Relaxed point defects in Y4MgS7 (C2/m)

Each is one defect in a periodic cell, named by the atoms that it adds and removes. Nearby atoms may have rearranged, and its site needn't be the most stable one. Unless it was free, the lattice is the bulk crystal's, which may come from another functional.

S in place of one Mg atom (Mg4S36Y20, charge +2), loosely relaxed in r2SCAN:
60
Lattice="6.2908 -9.566 0.0233 6.2908 9.566 0.0233 -2.998 0 11.1655" pbc="T T T"
Mg 6.383 5.66 0.046
Mg 6.372 -5.686 0.052
Mg 6.32 -1.905 0.058
Mg 6.325 1.889 0.056
S 8.19 -3.732 0.477
S 8.196 3.731 0.478
S 1.792 -1.971 0.593
S 8.112 0.001 0.585
S 1.806 1.974 0.6
Y 3.297 -3.862 1.887
Y 3.307 3.865 1.876
Y 3.23 0.002 1.95
Y 9.504 -1.906 2.082
Y 9.506 1.908 2.089
S 5.197 -5.771 2.279
S 5.177 -1.938 2.312
S 11.462 0 2.327
S 5.183 1.933 2.309
S 5.201 5.78 2.27
S 8.265 -3.828 3.965
S 2.001 -1.921 4
S 8.251 -0.006 4.016
S 2.002 1.901 3.999
S 8.265 3.818 3.967
Y 6.457 -5.764 4.603
Y 6.422 -1.932 4.641
Y 0.198 -0.004 4.648
Y 6.423 1.923 4.639
Y 6.448 5.744 4.603
S 4.739 -7.675 5.548
S 4.739 7.665 5.544
S 4.806 -0.002 5.678
S 4.824 3.829 5.736
S 4.839 -3.85 5.762
Y 3.082 -5.757 6.538
Y 3.086 5.739 6.539
Y 3.079 -1.91 6.585
Y 9.387 -0.005 6.612
Y 3.073 1.899 6.586
S 1.281 -3.826 7.17
S 1.277 3.818 7.173
S 7.575 -1.917 7.274
S 1.223 -0.008 7.256
S 7.567 1.907 7.278
S 4.327 -5.84 8.888
S 4.354 -1.923 8.914
S 4.36 1.926 8.911
S 4.334 5.834 8.884
Y 6.154 -3.953 8.985
S -1.996 -0.001 8.994
Y 6.17 3.952 8.997
Y 6.195 -0.002 9.136
Y 0.046 -1.912 9.339
Y 0.049 1.908 9.342
S 1.529 3.907 10.546
S 1.522 -3.904 10.555
S 7.99 -1.637 10.712
S 1.531 -0.002 10.655
S 7.99 1.652 10.726
S 9.27 -0.005 11.14

S in place of one Mg atom (Mg4S36Y20, charge -2), loosely relaxed in r2SCAN:
60
Lattice="6.2908 -9.566 0.0233 6.2908 9.566 0.0233 -2.998 0 11.1655" pbc="T T T"
Mg 6.281 -5.721 0.049
Mg 6.347 -1.848 0.068
Mg 6.35 2.024 0.102
Mg 6.352 5.838 0.051
S 8.101 -3.704 0.594
S 1.854 -1.893 0.568
S 1.835 2.097 0.636
S 8.089 0.102 0.718
S 8.023 3.947 0.652
Y 3.264 -3.742 1.915
Y 3.155 0.075 1.911
Y 3.289 3.933 1.941
Y 9.566 -1.819 2.146
Y 9.661 1.989 2.053
S 5.216 -5.612 2.347
S 5.153 -1.822 2.313
S 11.459 0.019 2.321
S 5.154 1.971 2.342
S 5.206 5.837 2.332
S 8.269 -3.946 4.004
S 1.972 -1.996 3.993
S 1.966 1.805 4.031
S 8.247 3.751 4.037
S 8.258 -0.128 4.132
Y 6.433 -2.036 4.607
Y 0.079 -0.093 4.605
Y 6.463 1.805 4.64
Y 6.435 -5.881 4.663
Y 6.448 5.67 4.657
S 4.646 -7.738 5.452
S 4.78 -0.093 5.57
S 4.775 3.733 5.6
S 4.69 7.554 5.566
S 4.776 -3.944 5.656
Y 3.093 -5.873 6.599
Y 3.128 -2.013 6.584
Y 3.126 1.783 6.607
Y 3.103 5.605 6.593
Y 9.292 -0.198 6.892
S 7.466 -2.169 7.148
S 1.38 -0.123 7.149
S 1.296 -3.909 7.212
S 1.283 3.703 7.222
S 7.531 1.852 7.261
S -1.432 0.286 8.56
S 4.361 -5.728 8.927
S 4.383 -1.768 8.913
S 4.387 1.985 8.943
S 4.415 5.863 8.893
Y 6.182 -3.783 9.123
Y 0.1 -1.82 9.31
Y 6.284 3.917 9.311
Y 6.427 0.143 9.463
Y 0.16 2.093 9.466
S 9.068 -0.692 9.691
S 1.581 -3.745 10.62
S 7.61 -2.038 10.615
S 1.599 4.004 10.643
S 1.586 0.097 10.663
S 7.691 2.201 10.727

S in place of one Mg atom (Mg4S36Y20, charge -1, atomic moments summing to 0.7 μB), loosely relaxed in r2SCAN:
60
Lattice="6.2908 -9.566 0.0233 6.2908 9.566 0.0233 -2.998 0 11.1655" pbc="T T T"
Mg 6.28 -5.81 0.022
Mg 6.375 -1.89 0.108
Mg 6.339 1.952 0.102
Mg 6.382 5.745 0.067
S 8.16 -3.715 0.585
S 1.869 -1.969 0.568
S 1.844 2.034 0.578
S 8.036 3.875 0.635
S 8.104 0.027 0.67
Y 3.286 -3.802 1.935
Y 3.145 0.035 1.889
Y 3.277 3.889 1.913
Y 9.626 1.945 1.996
Y 9.594 -1.853 2.217
S 5.227 -5.692 2.33
S 5.157 -1.859 2.336
S 11.46 0.024 2.33
S 5.148 1.933 2.337
S 5.217 5.78 2.325
S 8.253 -3.883 4.01
S 1.972 -1.935 3.994
S 1.962 1.873 4.002
S 8.266 3.806 4.027
S 8.251 -0.048 4.098
Y 6.433 -1.967 4.634
Y 0.093 -0.032 4.587
Y 6.454 1.883 4.627
Y 6.458 5.727 4.647
Y 6.437 -5.807 4.654
S 4.666 7.613 5.488
S 4.699 -7.686 5.567
S 4.805 -0.031 5.649
S 4.789 3.8 5.629
S 4.784 -3.875 5.666
Y 3.086 -5.785 6.597
Y 3.101 -1.94 6.571
Y 3.107 1.865 6.573
Y 3.104 5.684 6.588
Y 9.32 -0.073 6.77
S 1.281 -3.838 7.226
S 7.511 -2.033 7.229
S 1.336 -0.036 7.192
S 1.283 3.779 7.221
S 7.535 1.907 7.259
S -1.523 0.042 8.647
S 4.392 -5.782 8.912
S 4.352 -1.856 8.919
S 4.346 1.957 8.929
S 4.394 5.869 8.901
Y 6.217 -3.83 9.133
Y 0.19 -1.927 9.342
Y 6.305 0.077 9.311
Y 6.255 3.886 9.275
Y 0.162 1.996 9.372
S 8.965 -0.483 9.957
S 1.607 -3.842 10.643
S 1.58 3.941 10.616
S 7.685 -2.018 10.667
S 1.589 0.04 10.668
S 7.661 2.124 10.668

Y in place of one S atom (Mg5S34Y21, charge +1), loosely relaxed in r2SCAN:
60
Lattice="6.2908 -9.566 0.0233 6.2908 9.566 0.0233 -2.998 0 11.1655" pbc="T T T"
Mg 6.284 -5.784 0.046
Mg 0.015 -0.001 0.005
Mg 6.284 5.784 0.04
Mg 6.331 -2.298 0.303
S 7.826 -0.002 0.33
Mg 6.324 2.294 0.294
S 8.146 -3.878 0.558
S 1.711 -1.936 0.576
S 1.706 1.938 0.579
S 8.143 3.876 0.555
Y 3.229 -3.815 2.039
Y 9.531 -1.94 2
Y 9.525 1.939 1.993
Y 3.232 3.816 2.043
Y 3.112 0.002 2.081
S 5.155 -5.745 2.294
S 11.426 0.001 2.291
S 5.105 1.862 2.35
S 5.163 5.74 2.29
S 5.103 -1.865 2.351
S 1.909 -1.877 3.918
S 8.288 0.001 3.878
S 1.91 1.876 3.917
S 8.281 -3.815 3.95
S 8.282 3.816 3.954
Y 6.424 -5.719 4.634
Y 0.038 0.002 4.564
Y 6.425 5.721 4.633
Y 6.438 -1.898 4.661
Y 6.439 1.895 4.659
S 4.792 -3.837 5.531
S 4.785 3.836 5.515
S 4.8 0 5.629
S 4.868 -7.645 5.702
S 4.853 7.643 5.676
Y 3.131 -1.995 6.348
Y 3.13 1.992 6.348
Y 3.149 -5.733 6.51
Y 9.456 0.002 6.489
Y 3.145 5.733 6.51
S 1.294 -3.798 7.214
S 7.627 -1.913 7.227
S 7.624 1.914 7.227
S 1.295 3.797 7.211
S 4.5 -2.07 8.771
S -1.968 -0.004 8.838
S 4.496 2.069 8.774
S 4.328 -5.629 8.906
S 4.332 5.633 8.901
Y 6.605 -0.002 9.118
Y 6.47 -3.882 9.182
Y -0.17 -2.004 9.207
Y 3.163 -0.004 9.219
Y -0.181 2.001 9.208
Y 6.474 3.878 9.181
S 1.504 -3.792 10.645
S 7.787 -1.903 10.649
S 7.788 1.901 10.648
S 1.501 3.791 10.643
S 1.156 0.009 10.679

Y in place of one S atom (Mg5S34Y21, charge +3), loosely relaxed in r2SCAN:
60
Lattice="6.2908 -9.566 0.0233 6.2908 9.566 0.0233 -2.998 0 11.1655" pbc="T T T"
Mg 0.011 -0.001 0.018
Mg 6.281 5.777 0.05
Mg 6.28 -5.777 0.051
Mg 6.333 -2.314 0.294
S 7.838 -0.004 0.336
Mg 6.329 2.306 0.283
S 8.141 -3.89 0.566
S 1.697 -1.936 0.598
S 1.691 1.938 0.602
S 8.137 3.886 0.564
Y 3.253 -3.812 2.013
Y 9.531 -1.942 1.954
Y 9.527 1.941 1.953
Y 3.257 3.812 2.015
Y 3.126 0.001 2.054
S 5.151 -5.752 2.298
S 5.114 -1.86 2.343
S 11.408 -0.001 2.284
S 5.117 1.856 2.34
S 5.155 5.75 2.298
S 1.908 -1.875 3.928
S 8.293 0.001 3.889
S 1.91 1.871 3.932
S 8.28 -3.818 3.969
S 8.28 3.816 3.971
Y 0.051 0 4.514
Y 6.454 -5.72 4.598
Y 6.47 -1.893 4.622
Y 6.467 1.895 4.621
Y 6.452 5.721 4.601
S 4.791 -3.837 5.513
S 4.787 3.836 5.509
S 4.792 0 5.623
S 4.897 -7.656 5.737
S 4.889 7.657 5.727
Y 3.111 -1.996 6.36
Y 3.109 1.994 6.366
Y 3.134 -5.736 6.539
Y 9.438 0.002 6.51
Y 3.133 5.734 6.541
S 1.303 -3.807 7.186
S 7.632 -1.908 7.196
S 7.628 1.912 7.197
S 1.3 3.81 7.184
S 4.501 -2.077 8.762
S 4.492 2.073 8.77
S 4.321 -5.622 8.905
S -2.004 0 8.851
S 4.321 5.627 8.906
Y 6.456 -3.888 9.222
Y 6.612 -0.002 9.15
Y 6.454 3.885 9.222
Y -0.215 -1.993 9.251
Y 3.188 -0.008 9.25
Y -0.221 1.994 9.258
S 1.503 -3.783 10.632
S 7.792 -1.909 10.636
S 7.792 1.908 10.636
S 1.502 3.784 10.633
S 1.14 0.008 10.655

Y in place of one S atom (Mg5S34Y21, charge +5), loosely relaxed in r2SCAN:
60
Lattice="6.2908 -9.566 0.0233 6.2908 9.566 0.0233 -2.998 0 11.1655" pbc="T T T"
Mg 0.045 0.001 0.052
Mg 6.262 -3.044 0.394
Mg 6.272 3.023 0.356
S 1.934 -1.739 0.478
S 1.936 1.74 0.48
S 8.331 -4.02 0.564
S 8.219 0 0.607
S 8.329 4.024 0.568
Y 3.287 -3.707 2.029
Y 9.625 -1.971 1.957
Y 9.622 1.974 1.956
Y 3.292 3.71 2.023
S 5.198 -1.694 2.066
S 5.202 1.694 2.051
S 5.29 -5.591 2.161
S 5.29 5.594 2.164
Y 3.041 0.003 2.271
S 11.504 0.003 2.377
S 8.268 -3.797 3.921
S 8.269 3.795 3.922
S 1.927 -1.879 4.046
S 8.283 0 3.958
S 1.929 1.877 4.049
Y 6.424 -1.884 4.54
Y 6.42 1.884 4.531
Y 6.428 -5.699 4.584
Y 0.062 0 4.635
Y 6.428 5.7 4.584
S 4.689 -3.794 5.426
S 4.692 3.793 5.431
S 4.675 0.001 5.507
S 4.906 -7.645 5.863
S 4.901 7.644 5.857
Y 3.056 -5.745 6.477
Y 9.328 0.001 6.522
Y 3.058 5.743 6.476
Y 3.143 -1.956 6.645
Y 3.143 1.955 6.651
S 1.256 -3.857 7.132
S 1.256 3.86 7.13
S 7.507 -1.913 7.17
S 7.501 1.914 7.169
S 1.476 -0.001 7.869
Y -0.36 -2.062 8.823
Y -0.357 2.065 8.822
S 4.228 -5.511 8.868
S -2.098 0.002 8.854
S 4.227 5.511 8.87
S 4.371 -1.886 9.073
S 4.362 1.884 9.088
Y 6.436 -3.826 9.195
Y 6.513 -0.001 9.228
Y 6.435 3.827 9.199
S 1.308 -3.618 10.438
Y 3.027 -0.015 10.352
S 1.302 3.626 10.439
S 7.855 -1.906 10.632
S 7.855 1.907 10.632
Mg 3.466 -6.149 11.173
Mg 3.465 6.147 11.176

Y in place of one S atom (Mg5S34Y21, charge +2, atomic moments summing to 0.5 μB), loosely relaxed in r2SCAN:
60
Lattice="6.2908 -9.566 0.0233 6.2908 9.566 0.0233 -2.998 0 11.1655" pbc="T T T"
Mg 6.282 -5.78 0.048
Mg 0.013 -0.001 0.008
Mg 6.282 5.78 0.043
Mg 6.332 -2.305 0.301
S 7.832 -0.002 0.333
Mg 6.325 2.3 0.291
S 8.144 -3.882 0.562
S 1.706 -1.936 0.584
S 1.7 1.939 0.588
S 8.141 3.88 0.558
Y 3.239 -3.814 2.024
Y 9.533 -1.941 1.977
Y 9.528 1.94 1.972
Y 3.243 3.815 2.028
Y 3.117 0.002 2.066
S 5.153 -5.747 2.296
S 5.106 -1.863 2.349
S 11.42 0 2.287
S 5.109 1.859 2.347
S 5.16 5.744 2.294
S 1.909 -1.876 3.923
S 8.294 0.001 3.882
S 1.91 1.874 3.923
S 8.278 -3.817 3.96
S 8.279 3.816 3.963
Y 0.045 0.002 4.542
Y 6.436 -5.722 4.618
Y 6.453 -1.891 4.642
Y 6.453 1.89 4.641
Y 6.437 5.723 4.619
S 4.794 -3.835 5.524
S 4.788 3.834 5.513
S 4.793 0 5.63
S 4.878 -7.652 5.718
S 4.866 7.651 5.697
Y 3.121 -1.996 6.354
Y 3.12 1.993 6.356
Y 3.144 -5.732 6.524
Y 9.445 0.002 6.499
Y 3.141 5.732 6.525
S 1.295 -3.804 7.202
S 7.627 -1.912 7.213
S 7.624 1.914 7.213
S 1.295 3.804 7.199
S 4.5 -2.073 8.767
S -1.984 -0.003 8.842
S 4.493 2.07 8.772
S 4.327 -5.628 8.906
S 4.33 5.632 8.904
Y 6.608 -0.002 9.134
Y 6.463 -3.884 9.202
Y -0.187 -1.996 9.224
Y 3.175 -0.006 9.235
Y -0.197 1.995 9.229
Y 6.464 3.88 9.2
S 1.504 -3.788 10.638
S 7.79 -1.905 10.643
S 7.791 1.904 10.642
S 1.501 3.788 10.638
S 1.15 0.009 10.671

Y in place of one S atom (Mg5S34Y21, charge +4, atomic moments summing to 0.5 μB), loosely relaxed in r2SCAN:
60
Lattice="6.2908 -9.566 0.0233 6.2908 9.566 0.0233 -2.998 0 11.1655" pbc="T T T"
Mg 6.261 -5.771 0.059
Mg 6.262 5.77 0.058
Mg 6.331 -2.354 0.31
S 7.819 -0.003 0.334
Mg 6.327 2.347 0.299
S 8.147 -3.903 0.56
S 1.664 -1.939 0.645
S 1.66 1.941 0.648
S 8.144 3.9 0.557
Y 9.523 -1.963 1.943
Y 9.519 1.962 1.942
Y 3.261 -3.816 2.028
Y 3.136 0.001 2.045
Y 3.264 3.816 2.03
S 11.363 0 2.219
S 5.153 -5.757 2.308
S 5.112 -1.852 2.339
S 5.114 1.849 2.336
S 5.158 5.755 2.308
S 8.295 0 3.884
S 8.286 -3.825 3.967
S 1.918 -1.839 3.957
S 1.921 1.837 3.959
S 8.286 3.822 3.968
Y -0.009 0.001 4.401
Y 6.474 -5.741 4.604
Y 6.492 -1.902 4.604
Y 6.489 1.902 4.603
Y 6.473 5.741 4.607
S 4.801 -3.854 5.499
S 4.799 3.852 5.498
S 4.796 -0.001 5.633
S 4.915 -7.671 5.732
S 4.907 7.671 5.721
Y 3.173 -2.039 6.353
Y 3.172 2.037 6.359
Y 3.136 -5.75 6.535
Y 9.444 0.001 6.498
Y 3.135 5.749 6.535
S 1.318 -3.786 7.188
S 7.63 -1.905 7.185
S 7.627 1.908 7.186
S 1.317 3.789 7.186
S 4.5 -2.084 8.755
S -2.006 -0.001 8.847
S 4.491 2.079 8.763
S 4.299 -5.596 8.909
S 4.298 5.601 8.909
Y 6.64 -0.002 9.129
Y 6.467 -3.886 9.21
Y 6.464 3.883 9.21
Y -0.28 -2.026 9.342
Y 3.26 -0.008 9.331
Y -0.285 2.028 9.344
S 1.491 -3.785 10.643
S 7.785 -1.912 10.624
S 1.107 0.007 10.58
S 7.785 1.911 10.624
S 1.49 3.785 10.643
Mg 9.582 -0.001 11.206

Y in place of one S atom (Mg5S34Y21, charge +6, atomic moments summing to 0.6 μB), loosely relaxed in r2SCAN:
60
Lattice="6.2908 -9.566 0.0233 6.2908 9.566 0.0233 -2.998 0 11.1655" pbc="T T T"
Mg 0.067 -0.042 0.021
Mg 6.395 5.927 0.035
Mg 6.464 2.628 0.1
S 8.299 -3.934 0.513
S 2.088 -1.878 0.509
S 2.035 1.693 0.482
S 8.146 0.058 0.551
S 8.299 4.094 0.568
Mg 6.092 -3.529 1.06
Y 9.572 -1.903 1.934
Y 9.564 1.984 1.913
Y 3.403 3.805 1.966
S 5.261 -5.562 2.105
S 5.243 1.766 2.074
S 5.18 -1.708 2.203
Y 3.14 -3.726 2.349
S 11.486 0.074 2.301
S 5.265 5.771 2.272
Y 3.15 0.06 2.376
S 8.228 -3.776 3.892
S 8.295 0.027 3.946
S 1.839 -1.862 4.035
S 1.895 1.906 4.038
S 8.241 3.817 3.959
Y 6.402 1.895 4.52
Y 6.431 -5.686 4.588
Y 6.445 -1.855 4.612
Y 0.007 0.048 4.567
Y 6.37 5.701 4.663
S 4.604 -3.793 5.28
S 4.597 0.025 5.376
S 4.671 3.79 5.459
S 4.884 -7.612 5.817
S 4.892 7.685 5.883
Y 3.041 5.752 6.446
Y 3.063 -5.739 6.527
Y 9.321 0.049 6.517
Y 3.097 -1.94 6.551
Y 3.111 1.945 6.641
S 1.241 3.877 7.135
S 1.254 -3.862 7.196
S 7.558 -1.891 7.168
S 7.47 1.93 7.171
S 1.488 -0.02 7.875
Y -0.441 -1.984 8.646
S 4.565 -1.914 8.768
S 4.213 5.537 8.84
S 4.287 -5.523 8.893
S -2.079 0.101 8.853
Y -0.23 2.099 8.905
S 4.332 1.786 9.049
Y 6.51 -3.807 9.203
Y 6.524 0.012 9.216
Y 6.31 3.809 9.157
Y 3 -0.61 10.328
S 1.41 -3.062 10.391
S 1.466 3.762 10.528
S 7.904 -1.879 10.644
S 7.824 1.973 10.608
Mg 3.552 -6.303 11.126

Y in place of one Mg atom (Mg4S35Y21, charge +1), relaxed in r2SCAN:
60
Lattice="6.2908 -9.566 0.0233 6.2908 9.566 0.0233 -2.998 0 11.1655" pbc="T T T"
S 8.065 -3.834 0.584
S 1.825 -1.923 0.585
S 8.059 0.002 0.567
S 1.826 1.927 0.587
S 8.063 3.839 0.586
Y 3.291 -3.853 1.971
Y 9.488 -1.919 1.987
Y 3.347 0.002 2.018
Y 9.487 1.924 1.988
Y 3.294 3.856 1.972
S 5.182 -5.779 2.289
S 5.214 -1.939 2.307
S 5.216 1.94 2.308
S 5.182 5.782 2.291
S 11.387 0.001 2.44
S 8.277 -3.826 4
S 1.991 -1.91 3.971
S 8.246 -0.001 3.985
S 1.99 1.909 3.972
S 8.276 3.825 4.002
Y 6.455 -5.747 4.619
Y 6.454 -1.92 4.646
Y 6.455 1.921 4.647
Y 6.456 5.75 4.62
Y 0.192 0.001 4.662
S 4.791 -7.65 5.602
S 4.792 -3.837 5.603
S 4.789 0.001 5.601
S 4.791 3.838 5.601
S 4.791 7.652 5.605
Y 9.39 0.001 6.543
Y 3.127 -5.748 6.587
Y 3.128 -1.921 6.559
Y 3.127 1.923 6.559
Y 3.127 5.747 6.586
S 1.305 -3.824 7.204
S 7.593 -1.908 7.233
S 1.337 0.002 7.22
S 7.592 1.912 7.234
S 1.304 3.828 7.205
S -1.805 0.003 8.766
S 4.4 -5.778 8.916
S 4.369 -1.936 8.898
S 4.369 1.942 8.897
S 4.401 5.784 8.915
Y 6.29 -3.853 9.233
Y 0.095 -1.919 9.216
Y 6.236 0.002 9.188
Y 0.095 1.923 9.219
Y 6.29 3.856 9.236
S 1.519 -3.833 10.619
S 7.759 -1.923 10.619
S 1.524 0.002 10.638
S 7.756 1.927 10.619
S 1.518 3.839 10.621
Y 3.292 -9.562 11.186
Mg 3.294 -5.676 11.186
Mg 3.292 -1.907 11.185
Mg 3.292 1.916 11.185
Mg 3.29 5.694 11.185

Mg in place of one S atom (Mg6S34Y20, charge +2), relaxed in r2SCAN:
60
Lattice="6.2908 -9.566 0.0233 6.2908 9.566 0.0233 -2.998 0 11.1655" pbc="T T T"
Mg 0.044 0.001 0.015
Mg 6.34 -2.252 0.175
Mg 6.341 2.249 0.175
S 1.852 -1.87 0.535
S 1.851 1.872 0.537
S 8.114 -3.878 0.59
S 8.002 0.002 0.561
S 8.113 3.879 0.587
Y 3.28 -3.811 1.976
Y 9.558 -1.903 1.965
Y 9.558 1.905 1.964
Y 3.279 3.811 1.979
Y 3.184 0.001 2.061
S 5.192 -5.745 2.288
S 5.155 -1.857 2.286
S 11.483 0 2.328
S 5.156 1.855 2.286
S 5.191 5.744 2.288
S 8.271 -3.824 3.992
S 1.945 -1.893 3.956
S 8.299 -0.002 4.003
S 1.943 1.889 3.956
S 8.271 3.82 3.991
Y 6.442 -5.737 4.618
Y 6.464 -1.906 4.609
Y 0.109 -0.002 4.608
Y 6.464 1.904 4.608
Y 6.443 5.737 4.617
S 4.779 -3.829 5.564
S 4.769 -0.002 5.563
S 4.778 3.828 5.56
S 4.834 -7.66 5.701
S 4.831 7.658 5.701
Y 3.126 -1.945 6.481
Y 3.126 1.942 6.48
Y 3.109 -5.749 6.558
Y 9.395 -0.001 6.616
Y 3.108 5.746 6.558
S 1.311 -3.828 7.188
S 7.562 -1.914 7.237
S 7.56 1.916 7.236
S 1.312 3.828 7.189
S 1.377 0 7.338
S 4.363 -5.667 8.899
S 4.309 -1.877 8.917
S -1.895 0.002 8.892
S 4.314 1.875 8.913
S 4.363 5.669 8.899
Y 6.351 -3.821 9.249
Y -0.066 -1.99 9.152
Y -0.063 1.994 9.155
Y 6.351 3.824 9.245
Y 6.383 0 9.284
Mg 2.787 0.002 9.518
S 1.503 -3.843 10.605
S 7.81 -1.906 10.642
S 7.81 1.906 10.64
S 1.499 3.842 10.604
Mg 3.3 -5.8 11.186
Mg 3.3 5.799 11.187

Mg in place of one S atom (Mg6S34Y20, charge +4), loosely relaxed in r2SCAN:
60
Lattice="6.2908 -9.566 0.0233 6.2908 9.566 0.0233 -2.998 0 11.1655" pbc="T T T"
Mg 6.339 -5.869 0.056
Mg 0.068 0.001 0.061
Mg 6.34 5.869 0.056
Mg 6.406 -2.421 0.185
Mg 6.406 2.421 0.185
S 7.821 0.003 0.407
S 1.905 -1.805 0.519
S 1.905 1.805 0.519
S 8.172 -3.959 0.587
S 8.172 3.959 0.587
Y 3.326 -3.772 1.997
Y 9.511 -1.949 1.956
Y 9.509 1.95 1.955
Y 3.322 3.772 1.998
S 5.169 -1.797 2.224
S 5.169 1.795 2.223
S 5.182 -5.764 2.286
Y 3.133 0.001 2.253
S 11.394 0 2.312
S 5.181 5.76 2.284
S 8.295 0 3.945
S 8.259 -3.8 3.968
S 1.9 -1.873 4.007
S 1.901 1.871 4.01
S 8.259 3.796 3.968
Y 0.018 0 4.524
Y 6.432 -5.708 4.616
Y 6.432 -1.887 4.591
Y 6.429 1.886 4.59
Y 6.432 5.707 4.615
S 4.698 -3.806 5.467
S 4.663 -0.001 5.522
S 4.7 3.806 5.47
S 4.925 -7.669 5.879
S 4.919 7.668 5.869
Y 3.081 -5.754 6.52
Y 3.077 -1.973 6.544
Y 3.077 1.971 6.545
Y 3.083 5.752 6.52
Y 9.358 0 6.566
S 1.258 -3.866 7.187
S 7.545 -1.914 7.204
S 7.544 1.915 7.203
S 1.258 3.868 7.187
S 1.491 0 7.868
S 4.287 -5.571 8.892
S 4.443 -1.968 8.878
S -2.026 -0.001 8.889
S 4.441 1.971 8.879
S 4.288 5.574 8.893
Y -0.27 -2.057 9.008
Y -0.271 2.058 9.005
Y 6.563 0 9.208
Y 6.448 -3.849 9.255
Y 6.448 3.848 9.254
Mg 3.343 0.001 9.509
S 1.477 -3.736 10.574
S 1.473 3.733 10.573
S 7.812 -1.907 10.666
S 7.814 1.907 10.665

Mg in place of one S atom (Mg6S34Y20, charge +3, atomic moments summing to 0.3 μB), relaxed in r2SCAN:
60
Lattice="6.2908 -9.566 0.0233 6.2908 9.566 0.0233 -2.998 0 11.1655" pbc="T T T"
Mg 6.317 -5.829 0.037
Mg 0.055 0.001 0.046
Mg 6.317 5.827 0.037
Mg 6.376 -2.323 0.18
Mg 6.377 2.322 0.181
S 1.886 -1.838 0.522
S 7.946 0.002 0.503
S 1.885 1.838 0.524
S 8.141 -3.912 0.589
S 8.141 3.913 0.587
Y 3.304 -3.796 1.98
Y 9.541 -1.914 1.96
Y 9.54 1.915 1.959
Y 3.301 3.796 1.982
Y 3.143 0 2.171
S 5.19 -5.753 2.285
S 5.158 -1.822 2.253
S 11.46 0 2.345
S 5.157 1.821 2.253
S 5.189 5.75 2.283
S 8.267 -3.813 3.98
S 1.924 -1.886 3.978
S 8.296 -0.001 3.986
S 1.924 1.883 3.979
S 8.268 3.809 3.98
Y 6.437 -5.721 4.615
Y 6.449 -1.902 4.599
Y 0.079 0 4.612
Y 6.448 1.902 4.598
Y 6.437 5.72 4.613
S 4.746 -3.824 5.527
S 4.732 -0.001 5.543
S 4.747 3.824 5.527
S 4.874 -7.656 5.794
S 4.871 7.654 5.788
Y 3.09 -5.752 6.539
Y 3.113 -1.959 6.498
Y 3.113 1.958 6.499
Y 3.091 5.751 6.539
Y 9.382 -0.001 6.6
S 1.29 -3.843 7.19
S 7.549 -1.909 7.229
S 7.549 1.911 7.228
S 1.291 3.845 7.19
S 1.403 0.001 7.483
S 4.33 -5.619 8.896
S 4.348 -1.91 8.912
S -1.942 0.001 8.899
S 4.351 1.91 8.91
S 4.33 5.621 8.897
Y -0.163 -2.034 9.071
Y -0.162 2.036 9.071
Y 6.395 -3.827 9.255
Y 6.442 0 9.265
Y 6.394 3.827 9.252
Mg 2.996 0.001 9.487
S 1.495 -3.798 10.588
S 1.491 3.795 10.587
S 7.816 -1.903 10.653
S 7.817 1.903 10.652
